Relaxed surfaces of ThNaSb2 (Pbcm)

Miller indices refer to the conventional cell with roughly a = 8.6 Å, b = 8.4 Å, c = 6.3 Å. A slab's termination, or an adsorbate's site, needn't be the most stable one. Unless it was free, the lattice is the bulk crystal's, which may come from another functional.

A (010) slab (8 Na, 16 Sb and 8 Th atoms), relaxed in r2SCAN+rVV10 with the first 12 atoms held:
32
Lattice="6.1689 0 0 0 8.6078 0 0 0 31.4172" pbc="T T F"
Sb 0 0.565 13.579
Sb 3.084 0.565 13.579
Na 0 3.541 13.579
Na 3.084 3.541 13.579
Sb 1.542 5.566 15.091
Th 4.627 6.742 15.071
Th 1.542 1.865 16.346
Sb 4.627 3.042 16.327
Na 0 5.066 17.838
Na 3.084 5.066 17.838
Sb 0 8.043 17.838
Sb 3.084 8.043 17.838
Sb 4.627 2.778 7.685
Th 1.542 1.943 8.147
Na 3.182 5.282 8.853
Na 6.071 5.282 8.853
Sb 0.07 8.196 9.541
Sb 3.014 8.196 9.541
Sb 1.542 3.434 10.769
Th 4.627 2.081 10.872
Sb 4.627 5.478 11.96
Th 1.542 6.651 12.094
Th 4.627 1.957 19.324
Sb 1.542 3.129 19.457
Th 1.542 6.527 20.545
Sb 4.627 5.174 20.649
Sb 3.155 0.412 21.876
Sb 6.099 0.412 21.876
Na 0.098 3.326 22.564
Na 2.987 3.326 22.564
Th 4.627 6.665 23.271
Sb 1.542 5.83 23.732

A (211) slab (16 Na, 32 Sb and 16 Th atoms), relaxed in r2SCAN+rVV10 with the first 32 atoms held:
64
Lattice="10.5161 0 0 -3.2786 13.1884 0 0 0 31.1684" pbc="T T F"
Na 0.085 5.15 12.561
Sb -1.554 11.873 12.711
Th 4.007 9.415 13.112
Sb 5.662 3.206 13.576
Th -0.219 8.849 13.6
Sb 3.704 12.611 13.567
Na 5.343 6.146 13.716
Sb 2.214 6.746 13.858
Sb 1.405 2.657 14.049
Na 8.792 3.258 14.191
Th 3.837 0.554 14.308
Sb 8.473 6.197 14.332
Sb 7.152 9.981 14.341
Th 6.849 13.176 14.796
Sb 1.894 10.718 15.197
Na 3.534 4.253 15.347
Na 6.982 1.365 15.822
Sb 5.343 8.088 15.971
Th 0.389 5.63 16.372
Sb 0.085 8.826 16.827
Sb -1.235 12.609 16.837
Th 6.679 5.064 16.86
Na 1.724 2.36 16.977
Sb 9.111 2.961 17.119
Sb 5.024 12.06 17.31
Na 1.894 12.661 17.452
Sb 4.854 2.412 17.592
Sb 3.534 6.196 17.602
Th 7.456 9.958 17.569
Th 3.23 9.391 18.057
Sb -1.724 6.933 18.458
Na -0.085 0.468 18.607
Sb 5.585 12.212 8.305
Na 4.399 8.957 9.06
Sb 5.285 2.26 9.4
Na -0.928 10.66 9.805
Sb 0.106 3.636 10.088
Th 0.334 0.453 10.367
Na 1.881 6.817 10.383
Th 3.275 12.603 10.438
Sb 5.058 6.254 10.641
Sb 6.091 10.868 10.796
Sb 3.531 0.483 10.927
Th 7.298 3.989 10.981
Sb 1.714 9.802 10.984
Th 3.253 3.681 11.57
Na 7.252 8.048 11.663
Sb 8.562 1.332 12.12
Sb 1.955 4.287 19.048
Na -0.014 10.758 19.505
Th 7.263 1.937 19.598
Th 3.218 1.629 20.187
Sb 6.985 5.135 20.241
Sb 5.523 9.005 20.184
Sb 1.147 7.939 20.372
Sb 2.18 12.553 20.527
Th 3.963 6.204 20.73
Th -0.334 5.165 20.802
Na 5.357 11.989 20.785
Sb -0.106 1.982 21.08
Na 8.166 8.146 21.363
Sb 5.231 3.358 21.768
Na 2.839 9.85 22.108
Sb 1.652 6.595 22.863

A (100) slab (8 Na, 16 Sb and 8 Th atoms), relaxed in r2SCAN+rVV10 with the first 18 atoms held:
32
Lattice="6.1689 0 0 0 8.5166 0 0 0 32.8356" pbc="T T F"
Sb 0 2.129 12.311
Sb 3.084 2.129 12.311
Sb 0 6.387 13.441
Sb 3.084 6.387 13.441
Th 1.542 0.637 14.742
Th 4.627 3.621 14.742
Sb 4.627 0.618 15.918
Sb 1.542 3.64 15.918
Na 0 6.387 16.418
Na 3.084 6.387 16.418
Na 0 2.129 17.943
Na 3.084 2.129 17.943
Sb 4.627 4.876 18.443
Sb 1.542 7.899 18.443
Th 1.542 4.896 19.619
Th 4.627 7.879 19.619
Sb 0 2.129 20.919
Sb 3.084 2.129 20.919
Na 3.084 6.387 7.698
Na 0 2.129 9.196
Na 3.084 2.129 9.229
Sb 4.651 4.889 9.73
Sb 1.518 7.886 9.73
Th 1.546 4.884 11.129
Th 4.623 7.891 11.129
Sb 0 6.387 22.149
Sb 3.084 6.387 22.189
Th 1.566 0.623 23.245
Th 4.603 3.635 23.245
Sb 4.721 0.631 24.408
Sb 1.448 3.628 24.408
Na 0 6.387 25.38

A (110) slab (8 Na, 16 Sb and 8 Th atoms), relaxed in r2SCAN+rVV10 with the first 16 atoms held:
32
Lattice="6.1689 0 0 0 12.109 0 0 0 25.7739" pbc="T T F"
Sb 1.542 1.727 10.308
Th 4.627 7.34 10.719
Th 4.627 0.878 11.122
Sb 1.542 6.517 11.56
Sb 0 10.21 11.771
Sb 3.084 10.21 11.771
Na 0 4.015 11.91
Na 3.084 4.015 11.91
Na 0 8.094 13.864
Na 3.084 8.094 13.864
Sb 0 1.899 14.003
Sb 3.084 1.899 14.003
Sb 4.627 5.592 14.214
Th 1.542 11.231 14.652
Th 1.542 4.769 15.055
Sb 4.627 10.381 15.466
Na 3.148 2.047 7.721
Na 6.105 2.047 7.721
Sb 3.175 8.022 7.945
Sb 6.078 8.022 7.945
Sb 4.627 11.597 8.237
Th 1.542 5.407 8.821
Th 1.542 10.703 9.002
Sb 4.627 4.394 9.208
Sb 1.542 7.715 16.566
Th 4.627 1.406 16.771
Th 4.627 6.702 16.953
Sb 1.542 0.512 17.537
Sb 0.091 4.087 17.829
Sb 2.993 4.087 17.829
Na 0.063 10.062 18.053
Na 3.021 10.062 18.053
